Relaxed structures from a DFT study of these cases:
- a single Cu adatom on bare α-Al2O3(0001)
- a 2-atom Cu cluster on bare α-Al2O3(0001)
- a 3-atom Cu cluster on bare α-Al2O3(0001)
- a 4-atom Cu cluster on bare α-Al2O3(0001)
- a 5-atom Cu cluster on bare α-Al2O3(0001)
- a 6-atom Cu cluster on bare α-Al2O3(0001)

They can include metastable forms and reference structures, such as a clean host or a free molecule. Learned potentials proposed many of the starting structures, and made any amorphous part.

A slab (Al56Cu3O84, net moment 1 μB), relaxed in r2SCAN+rVV10 with the first 35 atoms held:
143
Lattice="12.5758 0 0 -6.2879 10.891 0 0 0 25.3" pbc="T T F"
Al 0.001 0 2
Al 8.085 1.556 2
Al 3.594 3.112 2
Al -0.897 4.668 2
Al 7.187 6.224 2
Al 2.696 7.78 2
Al -1.796 9.336 2
O 11.002 0.59 2.137
O 1.299 1.069 2.137
O 3.871 1.453 2.137
O 6.511 2.146 2.137
O 9.383 2.625 2.137
O -0.621 3.009 2.137
O 2.019 3.702 2.137
O 4.892 4.181 2.137
O 7.464 4.565 2.137
O -2.472 5.258 2.137
O 0.401 5.737 2.137
O 2.972 6.121 2.137
O 5.612 6.814 2.137
O -4.091 7.293 2.137
O -1.519 7.677 2.137
O 1.121 8.369 2.137
O 3.994 8.848 2.137
O 6.565 9.233 2.137
O -3.37 9.925 2.137
O -0.498 10.404 2.137
O 2.074 10.789 2.137
Al 5.39 1.038 3.002
Al 0.899 2.593 3.002
Al 8.984 4.149 3.002
Al 4.492 5.705 3.002
Al 0.001 7.261 3.002
Al -4.49 8.817 3.002
Al 3.594 10.373 3.002
Al 2.693 0.517 3.286
Al 10.782 2.072 3.284
Al 6.291 3.628 3.284
Al 1.794 5.187 3.277
Al -2.693 6.744 3.282
Al 5.394 8.303 3.284
Al 0.897 9.856 3.285
O 4.278 0.067 4.289
O 6.787 0.566 4.286
O 9.592 0.938 4.287
O -0.216 1.612 4.277
O 2.299 2.108 4.273
O 5.1 2.505 4.301
O 7.868 3.173 4.285
O 10.377 3.675 4.27
O 0.617 4.043 4.265
O 3.393 4.728 4.28
O 5.897 5.229 4.291
O 8.697 5.599 4.281
O -1.115 6.288 4.268
O 1.414 6.787 4.282
O 4.204 7.158 4.28
O 6.965 7.83 4.292
O -3.094 8.339 4.282
O -0.287 8.714 4.286
O 2.48 9.408 4.275
O 4.995 9.897 4.281
O -4.779 10.258 4.277
Al -0.894 4.663 5.138
Al 8.082 1.558 5.185
Al 3.573 3.098 5.178
Al 7.205 6.216 5.192
Al 2.696 7.806 5.17
Al -1.804 9.334 5.185
Al -6.282 10.887 5.184
Al 4.501 5.71 5.522
Al 5.389 1.036 5.597
Al 0.887 2.575 5.609
Al 8.99 4.145 5.582
Al -0.003 7.274 5.598
Al -4.493 8.819 5.592
Al 3.599 10.386 5.59
O -0.641 3.223 6.427
O 2.22 3.591 6.426
O 0.21 5.633 6.417
O 8.371 0.105 6.486
O 11.18 0.482 6.484
O 1.117 0.951 6.458
O 3.882 1.679 6.488
O 6.68 2.038 6.489
O 9.203 2.539 6.497
O 7.49 4.767 6.484
O -2.298 5.154 6.476
O 3.015 6.302 6.486
O 5.751 6.676 6.518
O 8.295 7.192 6.484
O -1.519 7.882 6.472
O 1.32 8.251 6.469
O 3.809 8.761 6.467
O 6.574 9.434 6.483
O -3.198 9.81 6.49
O -0.678 10.302 6.488
O 4.694 4.174 6.577
Al 1.767 5.164 7.335
Al 2.677 0.531 7.499
Al 10.816 2.076 7.491
Al 6.303 3.621 7.518
Al -2.677 6.746 7.475
Al 5.394 8.322 7.499
Al 0.896 9.834 7.492
Al -0.886 4.653 7.687
Al 0.016 0.034 7.774
Al 8.093 1.541 7.765
Al 3.543 3.092 7.798
Al 7.213 6.22 7.791
Al 2.697 7.795 7.756
Al -1.78 9.32 7.77
Al 4.519 5.69 8.3
O 0.653 4.19 8.466
O 6.961 0.438 8.63
O 9.616 1.145 8.633
O -0.364 1.562 8.613
O 2.412 2.013 8.621
O 5.092 2.691 8.633
O 7.692 3.06 8.642
O -1.988 3.58 8.636
O 3.156 4.671 8.646
O 6.088 5.108 8.621
O 8.741 5.8 8.631
O -1.248 6.168 8.629
O 1.555 6.654 8.574
O 4.215 7.348 8.581
O 6.802 7.753 8.624
O -2.903 8.213 8.636
O -0.262 8.873 8.628
O 2.303 9.303 8.639
O 5.177 9.799 8.632
O -4.764 10.473 8.637
O -2.194 10.854 8.627
Al 8.991 4.133 8.723
Al 5.388 1.036 8.785
Al -4.476 8.818 8.774
Al 3.601 10.378 8.79
Al 0.02 7.259 9.119
Al 0.884 2.607 9.201
Cu 1.74 5.212 10.121
Cu -0.541 5.377 10.613
Cu 0.78 3.582 11.481

A slab (Al56Cu3O84, net moment 1 μB), relaxed in r2SCAN+rVV10 with the first 35 atoms held:
143
Lattice="12.5758 0 0 -6.2879 10.891 0 0 0 25.3" pbc="T T F"
Al 0.001 0 2
Al 8.085 1.556 2
Al 3.594 3.112 2
Al -0.897 4.668 2
Al 7.187 6.224 2
Al 2.696 7.78 2
Al -1.796 9.336 2
O 11.002 0.59 2.137
O 1.299 1.069 2.137
O 3.871 1.453 2.137
O 6.511 2.146 2.137
O 9.383 2.625 2.137
O -0.621 3.009 2.137
O 2.019 3.702 2.137
O 4.892 4.181 2.137
O 7.464 4.565 2.137
O -2.472 5.258 2.137
O 0.401 5.737 2.137
O 2.972 6.121 2.137
O 5.612 6.814 2.137
O -4.091 7.293 2.137
O -1.519 7.677 2.137
O 1.121 8.369 2.137
O 3.994 8.848 2.137
O 6.565 9.233 2.137
O -3.37 9.925 2.137
O -0.498 10.404 2.137
O 2.074 10.789 2.137
Al 5.39 1.038 3.002
Al 0.899 2.593 3.002
Al 8.984 4.149 3.002
Al 4.492 5.705 3.002
Al 0.001 7.261 3.002
Al -4.49 8.817 3.002
Al 3.594 10.373 3.002
Al 2.695 0.518 3.283
Al 10.784 2.072 3.283
Al 6.284 3.633 3.279
Al 1.8 5.188 3.284
Al -2.691 6.745 3.282
Al 5.388 8.299 3.284
Al 0.898 9.851 3.283
O 4.277 0.059 4.282
O 6.789 0.555 4.28
O 9.593 0.949 4.298
O -0.214 1.618 4.281
O 2.303 2.114 4.28
O 5.106 2.481 4.274
O 7.877 3.167 4.286
O 10.385 3.674 4.29
O 0.615 4.043 4.278
O 3.379 4.732 4.271
O 5.905 5.228 4.28
O 8.694 5.6 4.279
O -1.122 6.275 4.293
O 1.393 6.787 4.276
O 4.206 7.161 4.279
O 6.973 7.851 4.272
O -3.09 8.34 4.278
O -0.292 8.71 4.281
O 2.48 9.404 4.285
O 4.992 9.904 4.284
O -4.778 10.27 4.283
Al 0.002 0.002 5.182
Al 8.069 1.542 5.18
Al 3.595 3.115 5.166
Al -0.877 4.657 5.19
Al 7.183 6.248 5.171
Al 2.691 7.778 5.181
Al -1.799 9.329 5.179
Al 8.988 4.155 5.522
Al 5.379 1.025 5.581
Al 0.91 2.591 5.589
Al 4.485 5.717 5.611
Al 0 7.259 5.59
Al -4.493 8.824 5.589
Al 3.6 10.371 5.593
O 4.708 4.063 6.423
O 2.962 6.343 6.447
O 8.375 0.126 6.482
O 11.177 0.486 6.488
O 1.12 0.972 6.48
O 3.889 1.659 6.485
O 6.689 2.028 6.463
O -0.598 3.215 6.474
O 2.202 3.591 6.47
O 7.505 4.747 6.483
O -2.344 5.117 6.524
O 0.208 5.636 6.482
O 5.813 6.697 6.457
O 8.299 7.204 6.466
O -1.515 7.882 6.48
O 1.29 8.261 6.479
O 3.813 8.754 6.482
O 6.572 9.439 6.483
O -3.193 9.815 6.478
O -0.679 10.308 6.482
O 9.186 2.606 6.563
Al 6.254 3.636 7.355
Al 2.7 0.524 7.479
Al 10.814 2.07 7.514
Al 1.835 5.195 7.486
Al -2.705 6.757 7.498
Al 5.379 8.27 7.497
Al 0.903 9.842 7.479
Al 8.075 1.547 7.786
Al 3.596 3.146 7.752
Al -0.862 4.665 7.786
Al 7.165 6.239 7.76
Al 2.722 7.755 7.768
Al -1.796 9.335 7.759
Al 6.295 10.877 7.763
Al 9.02 4.147 8.302
O 6.957 0.449 8.634
O 9.604 1.133 8.632
O -0.372 1.514 8.638
O 2.498 2.012 8.627
O 5.138 2.696 8.603
O 7.658 3.12 8.627
O -1.992 3.551 8.616
O 0.655 4.248 8.633
O 3.241 4.673 8.577
O 6.009 5.103 8.551
O 8.69 5.796 8.586
O -1.291 6.198 8.619
O 1.576 6.672 8.628
O 4.232 7.311 8.605
O 6.788 7.747 8.639
O -2.918 8.233 8.632
O -0.277 8.923 8.628
O 2.301 9.297 8.619
O 5.17 9.776 8.632
O -4.76 10.475 8.628
O -2.2 10.854 8.632
Al 5.38 1.026 8.801
Al 0.921 2.59 8.798
Al 0.006 7.266 8.781
Al -4.493 8.817 8.794
Al 3.597 10.364 8.788
Al 4.474 5.708 9.235
Cu 6.397 3.857 10.136
Cu 4.967 5.008 11.538
Cu 6.309 3.208 12.304

A slab (Al56Cu3O84, net moment 1 μB), relaxed in r2SCAN+rVV10 with the first 35 atoms held:
143
Lattice="12.5758 0 0 -6.2879 10.891 0 0 0 25.3" pbc="T T F"
Al 0.001 0 2
Al 8.085 1.556 2
Al 3.594 3.112 2
Al -0.897 4.668 2
Al 7.187 6.224 2
Al 2.696 7.78 2
Al -1.796 9.336 2
O 11.002 0.59 2.137
O 1.299 1.069 2.137
O 3.871 1.453 2.137
O 6.511 2.146 2.137
O 9.383 2.625 2.137
O -0.621 3.009 2.137
O 2.019 3.702 2.137
O 4.892 4.181 2.137
O 7.464 4.565 2.137
O -2.472 5.258 2.137
O 0.401 5.737 2.137
O 2.972 6.121 2.137
O 5.612 6.814 2.137
O -4.091 7.293 2.137
O -1.519 7.677 2.137
O 1.121 8.369 2.137
O 3.994 8.848 2.137
O 6.565 9.233 2.137
O -3.37 9.925 2.137
O -0.498 10.404 2.137
O 2.074 10.789 2.137
Al 5.39 1.038 3.002
Al 0.899 2.593 3.002
Al 8.984 4.149 3.002
Al 4.492 5.705 3.002
Al 0.001 7.261 3.002
Al -4.49 8.817 3.002
Al 3.594 10.373 3.002
Al 2.696 0.521 3.286
Al 10.782 2.069 3.277
Al 6.283 3.632 3.284
Al 1.802 5.185 3.286
Al -2.693 6.747 3.284
Al 5.389 8.299 3.284
Al 0.898 9.852 3.286
O 4.275 0.061 4.287
O 6.782 0.555 4.276
O 9.583 0.945 4.281
O -0.213 1.624 4.265
O 2.307 2.119 4.28
O 5.102 2.489 4.283
O 7.87 3.172 4.28
O 10.382 3.687 4.28
O 0.623 4.049 4.272
O 3.389 4.732 4.278
O 5.91 5.226 4.296
O 8.692 5.602 4.291
O -1.128 6.274 4.303
O 1.396 6.783 4.291
O 4.207 7.15 4.28
O 6.973 7.844 4.278
O -3.087 8.339 4.284
O -0.292 8.707 4.288
O 2.475 9.397 4.285
O 4.992 9.893 4.267
O -4.775 10.264 4.271
Al 0.003 0.001 5.149
Al 8.06 1.539 5.171
Al 3.597 3.119 5.186
Al -0.866 4.655 5.171
Al 7.185 6.25 5.195
Al 2.7 7.772 5.186
Al -1.799 9.335 5.187
Al 8.974 4.153 5.506
Al 5.375 1.034 5.594
Al 0.925 2.587 5.606
Al 4.492 5.702 5.593
Al -0.001 7.265 5.599
Al -4.49 8.827 5.589
Al 3.584 10.358 5.603
O 11.186 0.484 6.405
O 1.117 0.952 6.442
O -0.622 3.24 6.423
O 8.368 0.132 6.474
O 3.872 1.663 6.492
O 6.677 2.027 6.471
O 9.207 2.576 6.485
O 2.209 3.603 6.462
O 4.713 4.087 6.488
O 7.528 4.742 6.531
O 0.192 5.635 6.487
O 2.982 6.322 6.489
O 5.796 6.695 6.486
O 8.294 7.212 6.481
O -1.514 7.878 6.497
O 1.293 8.264 6.497
O 3.805 8.733 6.456
O 6.569 9.438 6.465
O -3.199 9.816 6.489
O -0.681 10.311 6.492
O -2.383 5.083 6.591
Al 10.82 2.055 7.307
Al 2.668 0.542 7.492
Al 6.267 3.617 7.509
Al 1.797 5.171 7.494
Al -2.706 6.771 7.529
Al 5.371 8.323 7.476
Al 0.924 9.863 7.505
Al 12.568 0.001 7.718
Al 8.074 1.545 7.764
Al 3.555 3.106 7.777
Al -0.864 4.645 7.794
Al 7.174 6.256 7.799
Al 2.701 7.809 7.775
Al -1.792 9.354 7.768
Al 8.974 4.192 8.209
O -0.384 1.574 8.492
O 6.963 0.456 8.648
O 9.64 1.119 8.575
O 2.419 2.017 8.631
O 5.093 2.695 8.639
O 7.709 3.088 8.577
O 10.534 3.514 8.625
O 0.635 4.203 8.622
O 3.188 4.637 8.641
O 6.054 5.122 8.624
O 8.7 5.83 8.621
O -1.287 6.183 8.635
O 1.576 6.678 8.626
O 4.217 7.374 8.634
O 6.773 7.782 8.636
O -2.916 8.255 8.648
O -0.27 8.927 8.638
O 2.34 9.349 8.636
O 5.137 9.815 8.568
O -4.794 10.493 8.63
O -2.209 10.871 8.637
Al 5.382 1.04 8.786
Al 4.481 5.712 8.763
Al 0.002 7.266 8.778
Al -4.496 8.839 8.778
Al 0.878 2.578 9.156
Al 3.625 10.374 9.162
Cu 10.693 2.047 10.032
Cu 10.862 0.239 11.412
Cu -0.095 2.159 11.479

A slab (Al56Cu3O84, net moment 1 μB), relaxed in r2SCAN+rVV10 with the first 35 atoms held:
143
Lattice="12.5758 0 0 -6.2879 10.891 0 0 0 25.3" pbc="T T F"
Al 0.001 0 2
Al 8.085 1.556 2
Al 3.594 3.112 2
Al -0.897 4.668 2
Al 7.187 6.224 2
Al 2.696 7.78 2
Al -1.796 9.336 2
O 11.002 0.59 2.137
O 1.299 1.069 2.137
O 3.871 1.453 2.137
O 6.511 2.146 2.137
O 9.383 2.625 2.137
O -0.621 3.009 2.137
O 2.019 3.702 2.137
O 4.892 4.181 2.137
O 7.464 4.565 2.137
O -2.472 5.258 2.137
O 0.401 5.737 2.137
O 2.972 6.121 2.137
O 5.612 6.814 2.137
O -4.091 7.293 2.137
O -1.519 7.677 2.137
O 1.121 8.369 2.137
O 3.994 8.848 2.137
O 6.565 9.233 2.137
O -3.37 9.925 2.137
O -0.498 10.404 2.137
O 2.074 10.789 2.137
Al 5.39 1.038 3.002
Al 0.899 2.593 3.002
Al 8.984 4.149 3.002
Al 4.492 5.705 3.002
Al 0.001 7.261 3.002
Al -4.49 8.817 3.002
Al 3.594 10.373 3.002
Al 2.696 0.521 3.284
Al 10.782 2.075 3.28
Al 6.287 3.632 3.284
Al 1.798 5.184 3.284
Al -2.694 6.744 3.283
Al 5.391 8.297 3.283
Al 0.897 9.853 3.284
O 4.279 0.061 4.284
O 6.793 0.557 4.286
O 9.589 0.933 4.284
O -0.216 1.617 4.274
O 2.304 2.115 4.279
O 5.105 2.488 4.284
O 7.868 3.175 4.284
O 10.377 3.676 4.277
O 0.614 4.048 4.273
O 3.386 4.734 4.276
O 5.897 5.23 4.282
O 8.694 5.602 4.285
O -1.117 6.285 4.283
O 1.4 6.785 4.282
O 4.204 7.159 4.283
O 6.972 7.842 4.281
O -3.089 8.339 4.283
O -0.288 8.712 4.284
O 2.479 9.398 4.287
O 4.994 9.895 4.278
O -4.775 10.264 4.274
Al 0.011 0 5.16
Al 8.078 1.556 5.172
Al 3.594 3.117 5.18
Al -0.893 4.667 5.165
Al 7.185 6.229 5.177
Al 2.694 7.773 5.178
Al -1.798 9.335 5.18
Al 5.383 1.038 5.589
Al 0.917 2.595 5.607
Al 8.978 4.159 5.575
Al 4.49 5.703 5.586
Al 0 7.259 5.587
Al -4.488 8.819 5.587
Al 3.592 10.362 5.576
O -0.628 3.232 6.424
O 2.216 3.601 6.449
O 8.392 0.107 6.509
O 11.171 0.478 6.455
O 1.107 0.956 6.453
O 3.879 1.659 6.483
O 6.69 2.029 6.479
O 9.201 2.528 6.474
O 4.713 4.09 6.48
O 7.478 4.768 6.487
O -2.31 5.131 6.5
O 0.212 5.64 6.473
O 2.982 6.327 6.481
O 5.786 6.702 6.478
O 8.3 7.198 6.478
O -1.51 7.881 6.481
O 1.294 8.258 6.48
O 3.808 8.757 6.483
O 6.573 9.439 6.473
O -3.199 9.815 6.485
O -0.68 10.311 6.485
Al 10.812 2.086 7.33
Al 2.676 0.545 7.494
Al 6.275 3.631 7.477
Al 1.791 5.155 7.484
Al -2.691 6.741 7.481
Al 5.391 8.304 7.472
Al 0.892 9.847 7.485
Al 0.016 0.017 7.738
Al 8.083 1.557 7.76
Al 3.561 3.104 7.768
Al -0.867 4.65 7.755
Al 7.183 6.231 7.759
Al 2.689 7.764 7.758
Al -1.804 9.342 7.762
O -0.383 1.583 8.544
O 6.969 0.451 8.633
O 2.424 2.017 8.608
O 5.105 2.696 8.62
O 7.692 3.076 8.622
O -2.026 3.529 8.619
O 0.633 4.199 8.583
O 3.195 4.637 8.63
O 6.069 5.118 8.626
O 8.703 5.822 8.632
O -1.298 6.17 8.626
O 1.567 6.659 8.623
O 4.216 7.369 8.623
O 6.785 7.757 8.621
O -2.918 8.228 8.627
O -0.283 8.912 8.625
O 2.286 9.291 8.632
O 5.175 9.805 8.61
O -4.778 10.482 8.632
O -2.201 10.864 8.631
O 9.641 1.145 8.653
Al 8.974 4.166 8.734
Al 5.387 1.039 8.771
Al 4.492 5.707 8.763
Al -0.006 7.25 8.771
Al -4.492 8.824 8.77
Al 3.589 10.346 8.772
Al 0.914 2.607 9.219
Cu 10.934 1.964 10.124
Cu 0.11 2.452 11.543
Cu 10.522 1.913 12.345

A slab (Al56Cu3O84, net moment 1 μB), relaxed in r2SCAN+rVV10 with the first 35 atoms held:
143
Lattice="12.5758 0 0 -6.2879 10.891 0 0 0 25.3" pbc="T T F"
Al 0.001 0 2
Al 8.085 1.556 2
Al 3.594 3.112 2
Al -0.897 4.668 2
Al 7.187 6.224 2
Al 2.696 7.78 2
Al -1.796 9.336 2
O 11.002 0.59 2.137
O 1.299 1.069 2.137
O 3.871 1.453 2.137
O 6.511 2.146 2.137
O 9.383 2.625 2.137
O -0.621 3.009 2.137
O 2.019 3.702 2.137
O 4.892 4.181 2.137
O 7.464 4.565 2.137
O -2.472 5.258 2.137
O 0.401 5.737 2.137
O 2.972 6.121 2.137
O 5.612 6.814 2.137
O -4.091 7.293 2.137
O -1.519 7.677 2.137
O 1.121 8.369 2.137
O 3.994 8.848 2.137
O 6.565 9.233 2.137
O -3.37 9.925 2.137
O -0.498 10.404 2.137
O 2.074 10.789 2.137
Al 5.39 1.038 3.002
Al 0.899 2.593 3.002
Al 8.984 4.149 3.002
Al 4.492 5.705 3.002
Al 0.001 7.261 3.002
Al -4.49 8.817 3.002
Al 3.594 10.373 3.002
Al 2.697 0.517 3.286
Al 10.784 2.072 3.285
Al 6.283 3.632 3.276
Al 1.799 5.188 3.284
Al -2.69 6.747 3.284
Al 5.389 8.3 3.287
Al 0.896 9.85 3.285
O 4.275 0.056 4.28
O 6.788 0.548 4.271
O 9.592 0.953 4.304
O -0.216 1.617 4.284
O 2.295 2.116 4.271
O 5.107 2.485 4.265
O 7.884 3.169 4.281
O 10.388 3.675 4.291
O 0.613 4.044 4.279
O 3.377 4.734 4.267
O 5.908 5.233 4.28
O 8.695 5.603 4.28
O -1.122 6.273 4.296
O 1.395 6.786 4.28
O 4.207 7.163 4.285
O 6.971 7.853 4.276
O -3.089 8.341 4.284
O -0.29 8.704 4.278
O 2.482 9.404 4.29
O 4.993 9.905 4.288
O -4.779 10.271 4.287
Al 3.594 3.11 5.148
Al 0.003 0.004 5.188
Al 8.056 1.534 5.168
Al -0.874 4.657 5.196
Al 7.185 6.253 5.171
Al 2.687 7.78 5.186
Al -1.791 9.329 5.187
Al 8.993 4.157 5.507
Al 5.371 1.018 5.607
Al 0.908 2.588 5.589
Al 4.484 5.722 5.603
Al -0.001 7.263 5.593
Al -4.485 8.832 5.594
Al 3.599 10.373 5.6
O 3.861 1.67 6.443
O 6.71 2.031 6.422
O 4.708 4.075 6.405
O 8.379 0.132 6.487
O 11.174 0.485 6.498
O 1.119 0.976 6.49
O -0.594 3.215 6.482
O 2.196 3.596 6.465
O 7.508 4.744 6.482
O -2.348 5.114 6.529
O 0.207 5.639 6.487
O 2.968 6.344 6.456
O 5.813 6.692 6.475
O 8.298 7.208 6.472
O -1.51 7.879 6.488
O 1.291 8.261 6.49
O 3.817 8.753 6.497
O 6.577 9.438 6.493
O -3.19 9.819 6.493
O -0.679 10.291 6.463
O 9.189 2.641 6.597
Al 6.252 3.606 7.305
Al 2.73 0.531 7.494
Al 10.812 2.071 7.531
Al 1.829 5.192 7.476
Al -2.695 6.766 7.508
Al 5.387 8.272 7.506
Al 0.886 9.863 7.495
Al 3.598 3.12 7.718
Al 8.05 1.539 7.795
Al -0.862 4.664 7.8
Al 7.184 6.238 7.764
Al 2.719 7.761 7.775
Al -1.782 9.371 7.778
Al -6.272 10.879 7.769
Al 9.027 4.131 8.208
O 5.149 2.659 8.492
O 4.132 0.009 8.632
O 6.917 0.461 8.622
O 9.592 1.136 8.636
O -0.374 1.51 8.649
O 2.502 2.018 8.63
O 7.656 3.123 8.625
O -1.992 3.555 8.623
O 0.66 4.248 8.636
O 3.238 4.649 8.568
O 6.03 5.095 8.574
O 8.703 5.779 8.575
O -1.284 6.201 8.624
O 1.585 6.666 8.634
O 4.232 7.304 8.636
O 6.796 7.744 8.648
O -2.906 8.245 8.639
O -0.271 8.926 8.642
O 2.301 9.302 8.626
O 5.174 9.775 8.638
O -4.749 10.481 8.637
Al 0.921 2.588 8.777
Al 0.013 7.268 8.761
Al -4.484 8.822 8.785
Al 3.599 10.37 8.778
Al 5.388 1.064 9.155
Al 4.478 5.678 9.163
Cu 6.303 3.718 10.029
Cu 4.663 4.483 11.416
Cu 5.516 2.111 11.478

A slab (Al56Cu3O84, net moment 1 μB), relaxed in PBEsol with the first 35 atoms held:
143
Lattice="12.5758 0 0 -6.2879 10.891 0 0 0 25.3" pbc="T T F"
Al 0.001 0 2
Al 8.085 1.556 2
Al 3.594 3.112 2
Al -0.897 4.668 2
Al 7.187 6.224 2
Al 2.696 7.78 2
Al -1.796 9.336 2
O 11.002 0.59 2.137
O 1.299 1.069 2.137
O 3.871 1.453 2.137
O 6.511 2.146 2.137
O 9.383 2.625 2.137
O -0.621 3.009 2.137
O 2.019 3.702 2.137
O 4.892 4.181 2.137
O 7.464 4.565 2.137
O -2.472 5.258 2.137
O 0.401 5.737 2.137
O 2.972 6.121 2.137
O 5.612 6.814 2.137
O -4.091 7.293 2.137
O -1.519 7.677 2.137
O 1.121 8.369 2.137
O 3.994 8.848 2.137
O 6.565 9.233 2.137
O -3.37 9.925 2.137
O -0.498 10.404 2.137
O 2.074 10.789 2.137
Al 5.39 1.038 3.002
Al 0.899 2.593 3.002
Al 8.984 4.149 3.002
Al 4.492 5.705 3.002
Al 0.001 7.261 3.002
Al -4.49 8.817 3.002
Al 3.594 10.373 3.002
Al 2.696 0.521 3.297
Al 10.782 2.069 3.289
Al 6.282 3.632 3.296
Al 1.802 5.185 3.298
Al -2.693 6.747 3.296
Al 5.389 8.299 3.296
Al 0.899 9.852 3.298
O 4.273 0.062 4.298
O 6.78 0.553 4.285
O 9.585 0.945 4.29
O -0.213 1.627 4.274
O 2.307 2.117 4.29
O 5.103 2.49 4.294
O 7.867 3.172 4.288
O 10.382 3.684 4.288
O 0.625 4.05 4.282
O 3.387 4.734 4.287
O 5.909 5.224 4.305
O 8.695 5.604 4.3
O -1.128 6.277 4.314
O 1.396 6.781 4.303
O 4.21 7.15 4.289
O 6.971 7.844 4.289
O -3.087 8.336 4.294
O -0.289 8.707 4.299
O 2.473 9.398 4.295
O 4.992 9.891 4.277
O -4.772 10.263 4.28
Al 0.003 0.003 5.159
Al 8.06 1.539 5.184
Al 3.595 3.12 5.2
Al -0.868 4.655 5.185
Al 7.185 6.248 5.209
Al 2.703 7.773 5.2
Al -1.799 9.335 5.201
Al 8.974 4.153 5.517
Al 5.374 1.035 5.606
Al 0.924 2.587 5.622
Al 4.492 5.702 5.604
Al 0.002 7.265 5.612
Al -4.49 8.826 5.601
Al 3.585 10.359 5.617
O 11.188 0.485 6.422
O -0.622 3.241 6.441
O 8.367 0.133 6.492
O 1.119 0.949 6.457
O 3.872 1.661 6.515
O 6.673 2.028 6.491
O 9.205 2.577 6.503
O 2.209 3.603 6.48
O 4.713 4.09 6.51
O 7.529 4.741 6.548
O 0.196 5.637 6.511
O 2.987 6.321 6.513
O 5.793 6.693 6.507
O 8.297 7.212 6.501
O -1.51 7.875 6.518
O 1.293 8.266 6.52
O 3.806 8.733 6.473
O 6.57 9.434 6.486
O -3.202 9.813 6.511
O -0.68 10.315 6.514
O -2.382 5.081 6.607
Al 10.818 2.055 7.334
Al 2.665 0.543 7.52
Al 6.267 3.617 7.535
Al 1.797 5.17 7.523
Al 5.371 8.323 7.503
Al 0.927 9.866 7.535
Al -2.704 6.766 7.556
Al 12.568 0.001 7.739
Al 8.074 1.546 7.788
Al 3.552 3.106 7.805
Al -0.862 4.64 7.821
Al 7.177 6.253 7.826
Al 2.704 7.813 7.803
Al -1.791 9.353 7.795
Al 8.972 4.189 8.217
O -0.385 1.574 8.518
O 9.644 1.122 8.6
O 7.705 3.086 8.61
O 5.143 9.813 8.601
O 6.972 0.453 8.683
O 2.42 2.014 8.666
O 5.091 2.704 8.672
O 10.536 3.507 8.656
O 0.637 4.207 8.662
O 3.178 4.633 8.677
O 6.063 5.115 8.657
Al 4.481 5.712 8.73
O 8.704 5.829 8.655
O -1.294 6.175 8.667
O 1.586 6.673 8.66
O 4.22 7.386 8.669
O 6.766 7.778 8.669
O -2.905 8.246 8.683
O -0.267 8.939 8.672
O 2.34 9.351 8.672
O -4.795 10.502 8.663
O -2.221 10.867 8.671
Al 5.381 1.04 8.762
Al 0.002 7.266 8.753
Al -4.493 8.838 8.755
Al 0.877 2.577 9.199
Al 3.631 10.377 9.202
Cu 10.712 2.04 10.053
Cu 10.808 0.252 11.465
Cu -0.086 2.115 11.509
